Relaxed structures from a DFT study of the reaction O-H* + SiMe3(NMe2) → O-SiMe3* + HNMe2 (first ligand exchange) on hydroxylated monoclinic ZrO2(-111), with 2.3 terminal OH, 2.3 bridging OH and 2.3 H2O per nm²

They can include metastable forms, forms that only their symmetry keeps from distorting, and reference structures, such as a clean host or a free molecule. Many lattices were held, and may come from another functional. Learned potentials proposed many of the starting structures, and made any amorphous part.

A slab (5 C, 39 H, 1 N, 84 O, 1 Si and 36 Zr atoms), relaxed in r2SCAN+rVV10 with the first 54 atoms held:
166
Lattice="11.9703 0 0 -4.9808 11.1149 0 0 0 30" pbc="T T F"
H 5.86 0.413 6.001
H 0.212 4.119 6
H 6.529 7.819 6
H 2.756 1.686 6.136
H 9.077 5.382 6.142
H 3.428 9.094 6.138
O 3.111 2.58 6.241
H 2.304 3.185 6.204
O -2.541 6.278 6.242
H 8.622 6.88 6.203
O 3.781 9.988 6.242
H 2.974 10.592 6.203
O 6.649 0.411 6.551
O 0.999 4.117 6.552
O 7.317 7.815 6.551
H 7.423 2.475 6.791
H 1.771 6.178 6.793
H -3.879 9.885 6.791
O 7.936 3.178 7.227
O 2.284 6.882 7.227
O -3.366 10.587 7.227
O 10.723 0.509 7.805
O 5.073 4.215 7.805
O -0.578 7.92 7.805
O 4.259 0.51 7.94
O -1.391 4.214 7.941
O 4.928 7.92 7.941
Zr 9.599 2.321 8.351
Zr 3.822 2.596 8.441
Zr 3.948 6.026 8.35
Zr -1.828 6.301 8.441
Zr -1.702 9.731 8.35
Zr 4.492 10.006 8.441
O 8.315 0.715 8.514
O 2.665 4.42 8.515
O -2.986 8.125 8.513
Zr 6.312 0.16 8.611
O 1.773 2 8.566
Zr 0.662 3.865 8.612
O 8.094 5.705 8.568
Zr 6.982 7.569 8.611
O 2.442 9.41 8.565
Zr 0.514 0.441 8.912
Zr 6.833 4.146 8.912
Zr 1.183 7.851 8.912
O 5.869 2.146 9.228
O 0.219 5.851 9.228
O 6.539 9.556 9.228
O -0.573 2.288 9.497
O 5.747 5.994 9.497
O 0.096 9.698 9.497
O 8.567 3.174 9.825
O 2.917 6.88 9.825
O -2.733 10.584 9.825
O 3.771 2.893 10.494
O -1.879 6.6 10.499
O 4.441 10.301 10.495
O 6.674 0.197 10.878
O 1.023 3.904 10.881
O 7.345 7.609 10.881
O 0.222 0.332 11.05
O 6.543 4.039 11.049
O 0.892 7.744 11.05
Zr 5.518 2.044 11.4
Zr -0.138 5.751 11.409
Zr 6.188 9.451 11.401
O 4.251 0.458 11.667
Zr -0.255 2.343 11.662
O -1.401 4.161 11.663
Zr 6.065 6.051 11.66
O 4.918 7.868 11.662
Zr 0.413 9.753 11.662
O 9.735 1.733 11.837
Zr 8.59 3.554 11.846
O 4.085 5.443 11.838
Zr 2.936 7.261 11.849
O -1.566 9.147 11.839
Zr -2.712 10.965 11.848
Zr 8.47 0.144 12.078
Zr 2.821 3.855 12.078
Zr -2.826 7.558 12.089
O 1.788 1.858 12.451
O 8.108 5.564 12.451
O 2.455 9.269 12.456
O 7.308 1.993 12.613
O 1.66 5.702 12.617
O -3.991 9.405 12.617
O 4.571 3.011 12.985
O -1.079 6.712 12.998
O 5.24 10.413 12.99
O -0.253 2.688 13.692
O 6.069 6.404 13.691
O 0.411 10.089 13.697
O 8.906 3.598 13.996
O 3.256 7.314 14.008
O -2.394 11.019 14.006
O 8.118 0.041 14.239
O 2.468 3.744 14.24
O -3.182 7.453 14.252
Zr 1.498 1.752 14.594
Zr 7.821 5.454 14.588
Zr 2.165 9.161 14.601
O 5.656 1.473 14.941
Zr 7.668 2.023 14.859
Zr 2.017 5.725 14.872
Zr -3.633 9.434 14.869
O 0.245 0.188 14.954
Zr 4.512 3.298 15.032
O 6.568 3.89 14.955
O 0.012 5.17 14.952
O 0.921 7.593 14.978
O 6.331 8.881 14.964
Zr 5.181 10.71 15.037
Zr -1.129 7.012 15.069
Zr -1.275 3.579 15.163
Zr 5.047 7.283 15.165
Zr -0.606 10.987 15.166
O 9.712 1.678 15.565
O 4.072 5.383 15.558
O -1.588 9.093 15.573
O 3.261 1.685 15.702
O -2.403 5.373 15.682
O 3.932 9.098 15.701
O 0.402 2.735 16.275
O 6.721 6.437 16.281
O 1.1 10.195 16.263
H 1.607 10.946 16.639
H 0.918 3.461 16.682
H 7.234 7.156 16.697
O 7.306 1.696 16.922
O 1.69 5.355 16.928
O -3.974 9.138 16.933
O -0.533 6.787 17.228
H 11.243 0.503 17.331
H 6.016 2.676 17.281
O 5.223 3.299 17.254
H 5.605 4.186 17.332
H 0.328 6.284 17.275
H 6.693 10.113 17.29
O 5.893 10.724 17.257
H 2.505 5.336 17.441
H -3.149 9.122 17.431
H 8.107 1.68 17.458
H -0.497 7.542 17.895
H -0.605 10.313 18.204
H 1.461 9.121 18.522
H -2.819 6.599 18.739
H -2.061 9.821 19.102
C -0.968 9.867 19.137
N -0.397 8.531 19.301
H 1.494 7.608 19.44
C 1.064 8.612 19.406
H -3.553 7.984 19.566
H -0.021 5.469 19.685
C -2.925 7.099 19.708
H -0.69 10.542 19.961
H 1.391 9.163 20.301
H 8.497 6.425 20.374
Si -1.256 7.487 20.44
C -0.262 5.925 20.651
H -0.845 5.196 21.222
H 0.672 6.093 21.194
H -2.064 9.259 21.992
C -1.454 8.356 22.084
H -0.486 8.649 22.502
H -1.943 7.705 22.815

A slab (5 C, 39 H, 1 N, 84 O, 1 Si and 36 Zr atoms), relaxed in r2SCAN+rVV10 with the first 54 atoms held:
166
Lattice="11.9703 0 0 -4.9808 11.1149 0 0 0 30" pbc="T T F"
H 5.86 0.413 6.001
H 0.212 4.119 6
H 6.529 7.819 6
H 2.756 1.686 6.136
H 9.077 5.382 6.142
H 3.428 9.094 6.138
O 3.111 2.58 6.241
H 2.304 3.185 6.204
O -2.541 6.278 6.242
H 8.622 6.88 6.203
O 3.781 9.988 6.242
H 2.974 10.592 6.203
O 6.649 0.411 6.551
O 0.999 4.117 6.552
O 7.317 7.815 6.551
H 7.423 2.475 6.791
H 1.771 6.178 6.793
H -3.879 9.885 6.791
O 7.936 3.178 7.227
O 2.284 6.882 7.227
O -3.366 10.587 7.227
O 10.723 0.509 7.805
O 5.073 4.215 7.805
O -0.578 7.92 7.805
O 4.259 0.51 7.94
O -1.391 4.214 7.941
O 4.928 7.92 7.941
Zr 9.599 2.321 8.351
Zr 3.822 2.596 8.441
Zr 3.948 6.026 8.35
Zr -1.828 6.301 8.441
Zr -1.702 9.731 8.35
Zr 4.492 10.006 8.441
O 8.315 0.715 8.514
O 2.665 4.42 8.515
O -2.986 8.125 8.513
Zr 6.312 0.16 8.611
O 1.773 2 8.566
Zr 0.662 3.865 8.612
O 8.094 5.705 8.568
Zr 6.982 7.569 8.611
O 2.442 9.41 8.565
Zr 0.514 0.441 8.912
Zr 6.833 4.146 8.912
Zr 1.183 7.851 8.912
O 5.869 2.146 9.228
O 0.219 5.851 9.228
O 6.539 9.556 9.228
O -0.573 2.288 9.497
O 5.747 5.994 9.497
O 0.096 9.698 9.497
O 8.567 3.174 9.825
O 2.917 6.88 9.825
O -2.733 10.584 9.825
O 3.775 2.902 10.489
O -1.876 6.618 10.505
O 4.451 10.315 10.494
O 6.678 0.195 10.878
O 1.024 3.912 10.879
O 7.353 7.617 10.884
O 0.891 7.747 11.05
O 0.22 0.329 11.054
O 6.546 4.045 11.05
Zr 5.519 2.044 11.396
Zr -0.144 5.759 11.416
Zr 6.194 9.448 11.403
O -1.408 4.163 11.633
O 4.914 7.863 11.614
O 4.249 0.46 11.654
Zr -0.25 2.347 11.66
Zr 6.067 6.062 11.656
Zr 0.411 9.757 11.663
Zr 8.593 3.558 11.842
Zr 2.939 7.267 11.845
O -1.567 9.153 11.848
Zr -2.715 10.97 11.846
O 9.747 1.724 11.87
O 4.095 5.448 11.863
Zr 8.473 0.135 12.077
Zr 2.818 3.861 12.07
Zr -2.82 7.563 12.113
O 1.795 1.865 12.44
O 2.45 9.272 12.45
O 8.107 5.575 12.45
O 7.312 1.991 12.605
O 1.662 5.714 12.616
O -3.988 9.405 12.636
O 4.566 3.001 12.972
O -1.085 6.708 13.017
O 5.205 10.318 13.007
O -0.223 2.764 13.669
O 6.107 6.507 13.69
O 0.417 10.101 13.698
O 8.916 3.615 13.977
O 3.273 7.337 14.002
O -2.37 11.037 14
O 8.123 0.05 14.242
O 2.474 3.756 14.223
O -3.175 7.478 14.305
Zr 1.495 1.769 14.586
Zr 7.831 5.46 14.576
Zr 2.179 9.17 14.591
O 0.189 0.224 14.715
Zr 7.672 2.035 14.834
O 5.663 1.482 14.941
O 6.566 3.895 14.874
Zr 2.026 5.736 14.863
Zr -3.605 9.493 14.879
Zr 4.512 3.312 15.011
O 0.021 5.186 14.958
O 0.945 7.605 15.026
Zr 5.196 10.734 15.047
Zr -1.269 3.599 15.147
Zr -1.117 7.01 15.118
Zr 5.057 7.299 15.179
O 6.408 8.903 15.206
Zr -0.608 11.013 15.161
O 9.708 1.706 15.538
O 4.085 5.408 15.525
O -1.54 9.083 15.585
O 3.273 1.719 15.683
O 9.555 5.359 15.69
O 3.94 9.104 15.703
O 0.385 2.722 16.263
O 6.662 6.297 16.3
O 1.113 10.219 16.262
H 1.622 10.987 16.6
H 0.912 3.44 16.676
O -3.636 10.226 16.85
O 7.311 1.716 16.91
O 1.733 5.26 16.893
H 7.21 6.823 16.898
H 11.034 0.848 17.242
O 5.267 3.395 17.212
H 5.67 4.28 17.217
H 0.254 6.189 17.25
O -0.544 6.768 17.246
H 6.897 10.645 17.217
O 5.938 11 17.203
H 6.043 2.757 17.256
H 8.116 1.712 17.439
H 2.555 5.182 17.391
H -2.951 7.768 17.424
H 0 8.868 17.531
H -3.034 9.826 17.482
H 8.823 6.189 18.162
H 1.748 7.563 18.291
C -2.875 7.23 18.375
H 2.107 9.288 18.53
N 0.049 8.781 18.551
H 0.333 10.866 18.659
C 1.467 8.46 18.845
H -0.575 4.744 18.92
H -1.35 10.327 18.903
Si -1.086 7.202 18.989
H 8.382 7.656 19.083
C -0.302 10.101 19.113
C -0.312 5.577 19.58
H 0.782 5.636 19.563
H 1.578 8.286 19.916
H -0.155 10.099 20.191
H -0.607 5.33 20.602
C -1.415 7.91 20.76
H -1.974 8.85 20.795
H -2.038 7.163 21.268
H -0.518 8.03 21.381

A slab (5 C, 39 H, 1 N, 84 O, 1 Si and 36 Zr atoms), relaxed in r2SCAN+rVV10 with the first 54 atoms held:
166
Lattice="11.9703 0 0 -4.9808 11.1149 0 0 0 30" pbc="T T F"
H 5.86 0.413 6.001
H 0.212 4.119 6
H 6.529 7.819 6
H 2.756 1.686 6.136
H 9.077 5.382 6.142
H 3.428 9.094 6.138
O 3.111 2.58 6.241
H 2.304 3.185 6.204
O -2.541 6.278 6.242
H 8.622 6.88 6.203
O 3.781 9.988 6.242
H 2.974 10.592 6.203
O 6.649 0.411 6.551
O 0.999 4.117 6.552
O 7.317 7.815 6.551
H 7.423 2.475 6.791
H 1.771 6.178 6.793
H -3.879 9.885 6.791
O 7.936 3.178 7.227
O 2.284 6.882 7.227
O -3.366 10.587 7.227
O 10.723 0.509 7.805
O 5.073 4.215 7.805
O -0.578 7.92 7.805
O 4.259 0.51 7.94
O -1.391 4.214 7.941
O 4.928 7.92 7.941
Zr 9.599 2.321 8.351
Zr 3.822 2.596 8.441
Zr 3.948 6.026 8.35
Zr -1.828 6.301 8.441
Zr -1.702 9.731 8.35
Zr 4.492 10.006 8.441
O 8.315 0.715 8.514
O 2.665 4.42 8.515
O -2.986 8.125 8.513
Zr 6.312 0.16 8.611
O 1.773 2 8.566
Zr 0.662 3.865 8.612
O 8.094 5.705 8.568
Zr 6.982 7.569 8.611
O 2.442 9.41 8.565
Zr 0.514 0.441 8.912
Zr 6.833 4.146 8.912
Zr 1.183 7.851 8.912
O 5.869 2.146 9.228
O 0.219 5.851 9.228
O 6.539 9.556 9.228
O -0.573 2.288 9.497
O 5.747 5.994 9.497
O 0.096 9.698 9.497
O 8.567 3.174 9.825
O 2.917 6.88 9.825
O -2.733 10.584 9.825
O 3.775 2.901 10.488
O -1.876 6.618 10.505
O 4.45 10.315 10.494
O 6.677 0.195 10.878
O 1.023 3.912 10.879
O 7.352 7.616 10.884
O 0.89 7.747 11.05
O 0.22 0.329 11.054
O 6.546 4.045 11.05
Zr 5.519 2.044 11.396
Zr -0.145 5.759 11.416
Zr 6.193 9.448 11.403
O -1.409 4.163 11.633
O 4.914 7.862 11.615
O 4.249 0.46 11.654
Zr -0.251 2.347 11.66
Zr 6.066 6.061 11.657
Zr 0.41 9.757 11.664
Zr 8.592 3.557 11.843
Zr 2.938 7.266 11.845
O -1.567 9.153 11.848
Zr -2.716 10.97 11.846
O 9.746 1.724 11.87
O 4.094 5.447 11.862
Zr 8.473 0.134 12.078
Zr 2.817 3.86 12.07
Zr -2.82 7.562 12.113
O 1.794 1.865 12.439
O 8.106 5.574 12.45
O 2.45 9.271 12.45
O 7.312 1.991 12.606
O 1.661 5.714 12.617
O -3.989 9.404 12.634
O 4.566 3.002 12.972
O -1.086 6.708 13.017
O 5.204 10.318 13.007
O -0.224 2.765 13.67
O 6.105 6.504 13.691
O 0.417 10.101 13.698
O 8.916 3.615 13.978
O 3.273 7.336 14.002
O -2.372 11.037 13.999
O 8.122 0.049 14.242
O 2.473 3.755 14.223
O -3.177 7.476 14.305
Zr 1.494 1.768 14.586
Zr 7.831 5.46 14.577
Zr 2.178 9.169 14.591
O 0.187 0.223 14.714
Zr 7.671 2.034 14.836
O 5.661 1.479 14.94
O 6.565 3.894 14.875
Zr 2.026 5.734 14.865
Zr -3.607 9.492 14.877
Zr 4.511 3.31 15.01
O 0.021 5.185 14.961
O 0.945 7.604 15.026
Zr 5.195 10.734 15.047
Zr -1.27 3.599 15.148
Zr -1.116 7.011 15.118
Zr 5.056 7.298 15.18
O 6.406 8.902 15.205
Zr -0.61 11.011 15.162
O 9.706 1.705 15.54
O 4.085 5.406 15.524
O -1.54 9.081 15.58
O 3.272 1.718 15.682
O 9.556 5.36 15.692
O 3.938 9.104 15.704
O 0.384 2.72 16.264
O 6.66 6.294 16.301
O 1.11 10.216 16.264
H 1.618 10.984 16.603
H 0.912 3.436 16.679
O -3.632 10.226 16.846
O 7.309 1.71 16.911
O 1.734 5.259 16.896
H 7.205 6.822 16.9
H 11.036 0.845 17.242
O 5.264 3.389 17.213
H 5.667 4.274 17.22
H 6.898 10.642 17.214
O 5.939 10.998 17.202
H 6.039 2.751 17.257
H 0.249 6.191 17.257
O -0.546 6.774 17.25
H 8.113 1.704 17.442
H 2.556 5.181 17.393
H -2.94 7.685 17.359
H 0.016 8.876 17.538
H -3.047 9.794 17.473
H 8.752 6.241 18.318
H 1.749 7.553 18.309
C -2.88 7.283 18.375
H 2.119 9.276 18.543
N 0.058 8.785 18.559
H 0.353 10.869 18.669
H -0.625 4.756 18.935
C 1.473 8.454 18.859
H -1.333 10.338 18.913
Si -1.09 7.222 18.99
H 8.411 7.84 19.025
C -0.287 10.106 19.122
C -0.336 5.588 19.585
H 0.758 5.624 19.552
H 1.58 8.284 19.931
H -0.139 10.101 20.2
H -0.622 5.353 20.612
C -1.427 7.923 20.764
H -1.968 8.873 20.802
H -2.07 7.184 21.258
H -0.535 8.02 21.397

A slab (5 C, 39 H, 1 N, 84 O, 1 Si and 36 Zr atoms), relaxed in r2SCAN+rVV10 with the first 54 atoms held:
166
Lattice="11.9703 0 0 -4.9808 11.1149 0 0 0 30" pbc="T T F"
H 5.86 0.413 6.001
H 0.212 4.119 6
H 6.529 7.819 6
H 2.756 1.686 6.136
H 9.077 5.382 6.142
H 3.428 9.094 6.138
O 3.111 2.58 6.241
H 2.304 3.185 6.204
O -2.541 6.278 6.242
H 8.622 6.88 6.203
O 3.781 9.988 6.242
H 2.974 10.592 6.203
O 6.649 0.411 6.551
O 0.999 4.117 6.552
O 7.317 7.815 6.551
H 7.423 2.475 6.791
H 1.771 6.178 6.793
H -3.879 9.885 6.791
O 7.936 3.178 7.227
O 2.284 6.882 7.227
O -3.366 10.587 7.227
O 10.723 0.509 7.805
O 5.073 4.215 7.805
O -0.578 7.92 7.805
O 4.259 0.51 7.94
O -1.391 4.214 7.941
O 4.928 7.92 7.941
Zr 9.599 2.321 8.351
Zr 3.822 2.596 8.441
Zr 3.948 6.026 8.35
Zr -1.828 6.301 8.441
Zr -1.702 9.731 8.35
Zr 4.492 10.006 8.441
O 8.315 0.715 8.514
O 2.665 4.42 8.515
O -2.986 8.125 8.513
Zr 6.312 0.16 8.611
O 1.773 2 8.566
Zr 0.662 3.865 8.612
O 8.094 5.705 8.568
Zr 6.982 7.569 8.611
O 2.442 9.41 8.565
Zr 0.514 0.441 8.912
Zr 6.833 4.146 8.912
Zr 1.183 7.851 8.912
O 5.869 2.146 9.228
O 0.219 5.851 9.228
O 6.539 9.556 9.228
O -0.573 2.288 9.497
O 5.747 5.994 9.497
O 0.096 9.698 9.497
O 8.567 3.174 9.825
O 2.917 6.88 9.825
O -2.733 10.584 9.825
O 3.771 2.886 10.491
O -1.878 6.6 10.503
O 4.438 10.297 10.496
O 6.674 0.195 10.88
O 1.02 3.906 10.88
O 7.344 7.609 10.881
O 0.22 0.33 11.049
O 6.543 4.038 11.048
O 0.891 7.746 11.049
Zr 5.52 2.041 11.399
Zr -0.14 5.751 11.408
Zr 6.189 9.452 11.402
O 4.253 0.456 11.677
Zr -0.258 2.342 11.661
O -1.402 4.162 11.668
Zr 6.063 6.051 11.656
O 4.917 7.869 11.665
Zr 0.413 9.755 11.671
O 9.733 1.731 11.833
Zr 8.59 3.55 11.847
O 4.081 5.445 11.832
Zr 2.934 7.266 11.845
O -1.565 9.145 11.831
Zr -2.711 10.959 11.85
Zr 8.47 0.14 12.083
Zr 2.822 3.858 12.067
Zr -2.83 7.563 12.092
O 1.788 1.854 12.441
O 8.109 5.562 12.449
O 2.45 9.268 12.462
O 7.31 1.991 12.615
O 1.656 5.71 12.612
O -3.988 9.406 12.616
O 4.579 3.016 12.974
O -1.075 6.722 13.01
O 5.241 10.412 12.988
O -0.266 2.672 13.692
O 6.058 6.393 13.685
O 0.404 10.074 13.713
O 8.912 3.595 14.004
O 3.239 7.31 14.006
O -2.385 11.004 14.017
O 8.116 0.035 14.243
O 2.47 3.753 14.211
O -3.191 7.452 14.245
Zr 1.499 1.746 14.573
Zr 7.813 5.457 14.578
Zr 2.157 9.154 14.615
O 5.663 1.468 14.947
Zr 7.675 2.015 14.865
O 0.013 5.147 14.932
Zr 2.018 5.717 14.858
Zr -3.624 9.423 14.89
O 0.253 0.176 14.952
Zr 4.516 3.309 15.016
O 6.574 3.889 14.958
O 6.335 8.87 14.956
Zr 5.189 10.704 15.038
Zr -1.125 6.991 15.064
O 0.92 7.571 15.065
Zr -1.276 3.564 15.174
Zr 5.04 7.284 15.158
Zr -0.6 10.998 15.189
O 3.267 1.723 15.647
O 9.722 1.663 15.558
O 4.067 5.385 15.555
O -1.569 9.059 15.559
O -2.404 5.393 15.659
O 3.934 9.09 15.693
O 0.452 2.722 16.248
O 6.721 6.448 16.273
O 1.113 10.172 16.26
H 0.973 3.452 16.642
H 7.219 7.196 16.659
H 1.621 10.895 16.676
O 7.32 1.733 16.932
O 1.687 5.305 16.915
O -3.979 9.149 16.945
O 5.208 3.291 17.247
H 6.016 2.686 17.276
H 5.567 4.185 17.349
H 0.389 6.179 17.261
H 6.696 10.065 17.276
O 5.885 10.677 17.251
H 2.732 0.105 17.42
H 11.225 0.453 17.368
H 2.494 5.336 17.44
O -0.549 6.552 17.369
H 8.116 1.733 17.475
H -3.236 9.153 17.571
H 9.21 4.02 17.663
H -0.997 9.188 17.652
H 4.463 0.484 17.771
H -1.081 3.393 17.858
C -1.438 11.098 18.146
C 10.105 4.026 18.292
H 8.438 6.746 18.415
N -1.259 9.707 18.49
Si -1.287 5.773 18.668
H 3.246 0.562 19.027
H 9.836 3.54 19.238
C -2.763 6.76 19.193
H 0.734 10.016 19.199
H -2.513 7.804 19.403
C -0.216 9.539 19.491
H 0.837 4.982 19.637
H -0.027 8.477 19.645
C 0.005 5.592 20.003
H 8.766 6.314 20.092
H 0.416 6.542 20.351
H -0.541 9.975 20.441
H -0.422 5.078 20.871

A slab (5 C, 39 H, 1 N, 84 O, 1 Si and 36 Zr atoms), relaxed in r2SCAN+rVV10 with the first 54 atoms held:
166
Lattice="11.9703 0 0 -4.9808 11.1149 0 0 0 30" pbc="T T F"
H 5.86 0.413 6.001
H 0.212 4.119 6
H 6.529 7.819 6
H 2.756 1.686 6.136
H 9.077 5.382 6.142
H 3.428 9.094 6.138
O 3.111 2.58 6.241
H 2.304 3.185 6.204
O -2.541 6.278 6.242
H 8.622 6.88 6.203
O 3.781 9.988 6.242
H 2.974 10.592 6.203
O 6.649 0.411 6.551
O 0.999 4.117 6.552
O 7.317 7.815 6.551
H 7.423 2.475 6.791
H 1.771 6.178 6.793
H -3.879 9.885 6.791
O 7.936 3.178 7.227
O 2.284 6.882 7.227
O -3.366 10.587 7.227
O 10.723 0.509 7.805
O 5.073 4.215 7.805
O -0.578 7.92 7.805
O 4.259 0.51 7.94
O -1.391 4.214 7.941
O 4.928 7.92 7.941
Zr 9.599 2.321 8.351
Zr 3.822 2.596 8.441
Zr 3.948 6.026 8.35
Zr -1.828 6.301 8.441
Zr -1.702 9.731 8.35
Zr 4.492 10.006 8.441
O 8.315 0.715 8.514
O 2.665 4.42 8.515
O -2.986 8.125 8.513
Zr 6.312 0.16 8.611
O 1.773 2 8.566
Zr 0.662 3.865 8.612
O 8.094 5.705 8.568
Zr 6.982 7.569 8.611
O 2.442 9.41 8.565
Zr 0.514 0.441 8.912
Zr 6.833 4.146 8.912
Zr 1.183 7.851 8.912
O 5.869 2.146 9.228
O 0.219 5.851 9.228
O 6.539 9.556 9.228
O -0.573 2.288 9.497
O 5.747 5.994 9.497
O 0.096 9.698 9.497
O 8.567 3.174 9.825
O 2.917 6.88 9.825
O -2.733 10.584 9.825
O 3.771 2.885 10.491
O -1.879 6.599 10.502
O 4.438 10.297 10.496
O 6.674 0.194 10.88
O 1.02 3.906 10.879
O 7.344 7.608 10.881
O 0.22 0.33 11.049
O 6.543 4.037 11.048
O 0.891 7.746 11.049
Zr 5.521 2.04 11.399
Zr -0.14 5.751 11.408
Zr 6.189 9.452 11.402
O 4.253 0.455 11.678
Zr -0.258 2.341 11.661
O -1.402 4.162 11.668
Zr 6.064 6.05 11.656
O 4.918 7.868 11.665
Zr 0.413 9.754 11.67
O 9.733 1.73 11.832
Zr 8.59 3.55 11.848
O 4.081 5.444 11.83
Zr 2.934 7.266 11.845
O -1.565 9.144 11.831
Zr -2.711 10.958 11.85
Zr 8.47 0.14 12.084
Zr 2.822 3.857 12.066
Zr -2.831 7.563 12.092
O 1.788 1.854 12.439
O 8.108 5.561 12.449
O 2.45 9.268 12.461
O 7.31 1.99 12.615
O 1.655 5.71 12.611
O -3.988 9.405 12.616
O 4.58 3.016 12.974
O -1.074 6.723 13.009
O 5.241 10.413 12.988
O -0.266 2.671 13.692
O 6.058 6.39 13.687
O 0.404 10.073 13.713
O 8.911 3.594 14.004
O 3.239 7.309 14.006
O -2.385 11.004 14.017
O 8.116 0.032 14.244
O 2.468 3.752 14.209
O -3.191 7.451 14.244
Zr 1.499 1.746 14.572
Zr 7.813 5.456 14.579
Zr 2.157 9.152 14.615
O 5.663 1.465 14.947
Zr 7.675 2.014 14.867
O 0.012 5.146 14.929
Zr 2.017 5.716 14.857
Zr -3.623 9.422 14.89
O 0.254 0.175 14.955
Zr 4.515 3.307 15.015
O 6.574 3.886 14.958
O 6.334 8.868 14.954
Zr 5.189 10.702 15.038
Zr -1.126 6.991 15.063
O 0.919 7.569 15.06
Zr -1.275 3.564 15.174
Zr 5.04 7.283 15.158
Zr -0.601 10.996 15.188
O 3.266 1.723 15.645
O 9.722 1.662 15.558
O 4.065 5.383 15.555
O -1.57 9.058 15.558
O -2.405 5.393 15.661
O 3.934 9.088 15.694
O 0.453 2.721 16.247
O 6.721 6.448 16.274
O 1.111 10.167 16.262
H 0.974 3.451 16.641
H 7.218 7.196 16.659
H 1.621 10.889 16.678
O 7.319 1.73 16.932
O 1.684 5.308 16.914
O -3.98 9.148 16.945
O 5.203 3.283 17.249
H 6.011 2.68 17.277
H 0.393 6.184 17.253
H 6.696 10.057 17.273
O 5.884 10.67 17.251
H 2.75 0.092 17.368
H 11.225 0.445 17.372
H 5.559 4.177 17.356
H 2.49 5.343 17.441
O -0.548 6.556 17.362
H 8.115 1.729 17.476
H -3.24 9.158 17.576
H 9.22 4.008 17.673
H -1.001 9.166 17.693
H 4.473 0.453 17.778
H -1.067 3.384 17.851
C -1.449 11.089 18.126
C 10.122 4.018 18.291
H 8.443 6.707 18.405
N -1.307 9.702 18.504
Si -1.275 5.768 18.661
H 3.207 0.574 18.982
H 9.865 3.535 19.242
C -2.764 6.733 19.189
H 0.657 9.952 19.316
H -2.543 7.78 19.408
H 0.813 4.907 19.641
C -0.334 9.542 19.574
H -0.215 8.483 19.806
C 0.034 5.597 19.983
H 8.768 6.271 20.081
H 0.521 6.54 20.24
H -0.691 10.051 20.475
H -0.395 5.181 20.899
